Relaxed structures: Ni2AgS4

Hydrostatic pressure was applied to Ni2AgS4. The atoms and the lattice relaxed at each pressure.

Ni2AgS4 (P2/m), at 3 GPa, relaxed in r2SCAN (VASP):
{"group": "P2/m", "cell": {"a": 5.919, "b": 6.913, "c": 6.311, "beta": 116.53}, "sites": [["Ag", "2m", 0.2101, 0, 0.3973], ["Ni", "1b", 0, 0.5, 0], ["Ni", "1h", 0.5, 0.5, 0.5], ["Ni", "2j", 0.5, 0.2633, 0], ["S", "2m", 0.2687, 0, 0.8054], ["S", "2n", 0.2282, 0.5, 0.7884], ["S", "4o", 0.2955, 0.2895, 0.2256]]}

Ni2AgS4 (P2/m), at 3 GPa, relaxed in PBEsol (VASP):
{"group": "P2/m", "cell": {"a": 5.823, "b": 6.901, "c": 6.148, "beta": 115.24}, "sites": [["Ag", "2m", 0.2052, 0, 0.3921], ["Ni", "1b", 0, 0.5, 0], ["Ni", "1h", 0.5, 0.5, 0.5], ["Ni", "2j", 0.5, 0.2628, 0], ["S", "2m", 0.2713, 0, 0.8072], ["S", "2n", 0.2376, 0.5, 0.7829], ["S", "4o", 0.29, 0.2907, 0.2266]]}

Ni2AgS4 (P2/m), at 6 GPa, relaxed in r2SCAN (VASP):
{"group": "P2/m", "cell": {"a": 5.807, "b": 6.9, "c": 6.126, "beta": 114.33}, "sites": [["Ag", "2m", 0.2067, 0, 0.3999], ["Ni", "1b", 0, 0.5, 0], ["Ni", "1h", 0.5, 0.5, 0.5], ["Ni", "2j", 0.5, 0.2637, 0], ["S", "2m", 0.2715, 0, 0.8142], ["S", "2n", 0.2381, 0.5, 0.7779], ["S", "4o", 0.2862, 0.2908, 0.2283]]}

Ni2AgS4 (P2/m), at 6 GPa, relaxed in PBEsol (VASP):
{"group": "P2/m", "cell": {"a": 5.687, "b": 6.904, "c": 5.953, "beta": 112.56}, "sites": [["Ag", "2m", 0.202, 0, 0.3969], ["Ni", "1b", 0, 0.5, 0], ["Ni", "1h", 0.5, 0.5, 0.5], ["Ni", "2j", 0.5, 0.2636, 0], ["S", "2m", 0.2747, 0, 0.8193], ["S", "2n", 0.256, 0.5, 0.7644], ["S", "4o", 0.2765, 0.2927, 0.2297]]}

Ni2AgS4 (P2/m), at 9 GPa, relaxed in r2SCAN (VASP):
{"group": "P2/m", "cell": {"a": 5.701, "b": 6.906, "c": 5.968, "beta": 112.55}, "sites": [["Ag", "2m", 0.2047, 0, 0.4014], ["Ni", "1b", 0, 0.5, 0], ["Ni", "1h", 0.5, 0.5, 0.5], ["Ni", "2j", 0.5, 0.2645, 0], ["S", "2m", 0.2741, 0, 0.8221], ["S", "2n", 0.2511, 0.5, 0.7633], ["S", "4o", 0.2766, 0.292, 0.2302]]}

Ni2AgS4 (P2/m), at 9 GPa, relaxed in PBEsol (VASP) (doubtful: it relaxed to a cell whose proportions differ from the given one's by over 8%):
{"group": "P2/m", "cell": {"a": 5.606, "b": 6.863, "c": 5.91, "beta": 112.26}, "sites": [["Ag", "2m", 0.2081, 0, 0.4058], ["Ni", "1b", 0, 0.5, 0], ["Ni", "1h", 0.5, 0.5, 0.5], ["Ni", "2j", 0.5, 0.2641, 0], ["S", "2m", 0.2709, 0, 0.8256], ["S", "2n", 0.2548, 0.5, 0.76], ["S", "4o", 0.2749, 0.2917, 0.2311]]}
